Relaxed structures: RaCoN3

Films of RaCoN3 with (010) faces were cut to different thicknesses. Each has the bulk's composition, and bare surfaces. Indices refer to the conventional cell of the ordered crystal (C2/m). The in-plane lattice was held at the bulk's, and all atoms relaxed.

RaCoN3 (C2/m), relaxed in PBEsol:
{"group": "C2/m", "cell": {"a": 11.275, "b": 4.472, "c": 7.725, "beta": 100.31}, "sites": [["Co", "4i", 0.0325, 0.5, 0.6402], ["N", "4i", 0.0926, 0.5, 0.8563], ["N", "4i", 0.1204, 0.5, 0.4724], ["N", "4i", 0.1438, 0.5, 0.0025], ["Ra", "4i", 0.1697, 0, 0.2696]]}

The (010) surface of RaCoN3 (C2/m), 4.5 Å film, relaxed in r2SCAN:
20
Lattice="7.7982 -0.0553 0 -2.1178 11.2535 0 0 0 15.2382" pbc="T T F"
N 7.443 1.606 6.54
N -1.762 9.593 6.542
Co 4.926 0.293 6.631
N 6.472 0.955 6.587
N -0.79 10.243 6.588
Co 0.756 10.905 6.631
N 3.494 1.322 6.651
N 2.187 9.876 6.651
Ra 5.081 3.513 6.754
Ra 0.6 7.685 6.754
Ra 1.658 2.058 8.484
Ra 4.022 9.14 8.485
N 3.245 4.249 8.587
Co 1.814 5.278 8.608
Co 3.866 5.92 8.608
N 5.412 6.582 8.65
N 2.435 6.949 8.587
N -0.704 3.966 8.698
N 0.268 4.617 8.651
N 6.383 7.232 8.697

The (010) surface of RaCoN3 (C2/m), 4.5 Å film, relaxed in PBEsol:
20
Lattice="7.7249 0.0003 0 -2.0188 11.0928 0 0 0 15.2382" pbc="T T F"
Co 4.89 0.316 6.61
N 6.433 0.985 6.584
N 3.466 1.348 6.63
N 7.401 1.651 6.566
N -1.694 9.443 6.567
N 2.241 9.745 6.63
N -0.727 10.109 6.585
Co 0.817 10.777 6.61
Ra 5.049 3.506 6.762
Ra 0.657 7.588 6.761
Ra 1.666 2.041 8.477
Ra 4.04 9.052 8.477
N 3.25 4.198 8.608
Co 1.825 5.231 8.629
Co 3.88 5.863 8.628
N 2.455 6.895 8.608
N -0.685 3.896 8.672
N 0.282 4.562 8.654
N 5.423 6.531 8.653
N 6.391 7.197 8.671

The (010) surface of RaCoN3 (C2/m), 6.7 Å film, relaxed in r2SCAN:
30
Lattice="7.7982 -0.0553 0 -2.1178 11.2535 0 0 0 17.4745" pbc="T T F"
Co 4.925 0.291 6.517
N 6.467 0.991 6.549
N -0.786 10.207 6.549
Co 0.756 10.907 6.517
N 3.492 1.31 6.555
N 7.423 1.658 6.58
N -1.742 9.541 6.58
N 2.189 9.888 6.555
Ra 4.976 3.519 6.652
Ra 0.705 7.679 6.651
Ra 1.698 1.853 8.737
N 7.011 3.996 8.738
N 3.331 4.245 8.737
N 0.264 4.575 8.738
Co 1.815 5.209 8.737
Co 3.866 5.989 8.737
N 5.416 6.623 8.737
N 2.349 6.954 8.737
N -1.331 7.202 8.737
Ra 3.983 9.345 8.737
Ra 4.975 3.519 10.823
Ra 0.705 7.679 10.823
N 6.467 0.991 10.925
N 3.492 1.31 10.92
N 7.422 1.657 10.894
N -1.743 9.54 10.895
N 2.188 9.888 10.919
N -0.787 10.207 10.926
Co 4.924 0.291 10.958
Co 0.756 10.907 10.958

The (010) surface of RaCoN3 (C2/m), 6.7 Å film, relaxed in PBEsol:
30
Lattice="7.7249 0.0003 0 -2.0188 11.0928 0 0 0 17.4745" pbc="T T F"
Co 4.89 0.314 6.523
Co 0.817 10.779 6.523
N 6.429 1.018 6.565
N 3.464 1.337 6.558
N 7.382 1.695 6.614
N -1.675 9.398 6.615
N 2.243 9.757 6.557
N -0.723 10.076 6.566
Ra 4.958 3.511 6.673
Ra 0.749 7.582 6.673
Ra 1.714 1.85 8.737
N 6.954 3.981 8.738
N 3.33 4.192 8.737
N 0.277 4.522 8.738
Co 1.825 5.166 8.737
Co 3.881 5.928 8.737
N 5.429 6.571 8.737
N 2.376 6.902 8.737
N -1.248 7.112 8.737
Ra 3.992 9.243 8.737
Ra 4.957 3.511 10.802
Ra 0.748 7.582 10.802
N 6.429 1.017 10.909
N 3.464 1.336 10.917
N 7.382 1.695 10.86
N -1.676 9.398 10.86
N 2.242 9.757 10.917
N -0.723 10.076 10.909
Co 4.889 0.314 10.951
Co 0.816 10.779 10.951

The (010) surface of RaCoN3 (C2/m), 8.9 Å film, relaxed in r2SCAN:
40
Lattice="7.7982 -0.0553 0 -2.1178 11.2535 0 0 0 19.7108" pbc="T T F"
Co 4.928 0.279 6.461
N 6.476 0.95 6.542
N 3.51 1.319 6.505
N 2.171 9.879 6.505
N -0.796 10.249 6.542
Co 0.753 10.919 6.461
N 7.434 1.611 6.627
N -1.754 9.587 6.627
Ra 5.063 3.49 6.69
Ra 0.617 7.708 6.69
Ra 1.755 1.851 8.649
Ra 3.926 9.347 8.649
N 3.333 4.261 8.665
N 0.284 4.561 8.713
Co 1.829 5.213 8.659
Co 3.851 5.985 8.659
N 5.396 6.637 8.713
N 2.347 6.937 8.665
N -0.756 4.026 8.769
N 6.437 7.173 8.769
N 7.496 1.546 10.942
N -1.815 9.652 10.942
N 6.455 1.01 10.998
N 3.406 1.31 11.046
N 2.274 9.888 11.046
N -0.775 10.188 10.998
Co 4.91 0.358 11.052
Ra 4.985 3.721 11.062
Ra 0.696 7.478 11.062
Co 0.771 10.84 11.052
Ra 1.676 2.082 13.021
Ra 4.004 9.117 13.021
N -0.695 3.96 13.084
N 6.376 7.238 13.084
N 3.229 4.252 13.206
N 0.263 4.622 13.169
Co 1.812 5.292 13.25
Co 3.869 5.906 13.25
N 5.417 6.576 13.169
N 2.451 6.946 13.206

The (010) surface of RaCoN3 (C2/m), 8.9 Å film, relaxed in PBEsol:
40
Lattice="7.7249 0.0003 0 -2.0188 11.0928 0 0 0 19.7108" pbc="T T F"
Co 4.893 0.302 6.482
N 3.482 1.344 6.522
N 2.225 9.749 6.522
Co 0.814 10.791 6.483
N 6.441 0.977 6.561
N -0.734 10.116 6.561
N 7.396 1.65 6.65
Ra 5.037 3.488 6.725
Ra 0.669 7.605 6.725
N -1.689 9.444 6.651
Ra 1.759 1.853 8.665
N 3.331 4.206 8.684
N 0.295 4.508 8.722
Co 1.837 5.17 8.683
Co 3.869 5.923 8.682
N 5.411 6.585 8.722
N 2.375 6.887 8.684
Ra 3.947 9.24 8.665
N 6.986 3.951 8.765
N -1.279 7.142 8.765
N -0.27 1.596 10.946
N 5.976 9.497 10.946
Co 4.878 0.377 11.028
N 6.42 1.039 10.989
N 3.385 1.341 11.027
Ra 4.956 3.694 11.046
Ra 0.75 7.399 11.046
N 2.321 9.752 11.027
N -0.714 10.054 10.989
Co 0.828 10.717 11.028
Ra 1.678 2.058 12.986
Ra 4.028 9.035 12.986
N -0.68 3.897 13.061
N 0.275 4.569 13.15
N 5.431 6.524 13.149
N 6.386 7.196 13.06
N 3.234 4.203 13.189
Co 1.823 5.245 13.228
Co 3.883 5.848 13.228
N 2.472 6.89 13.189
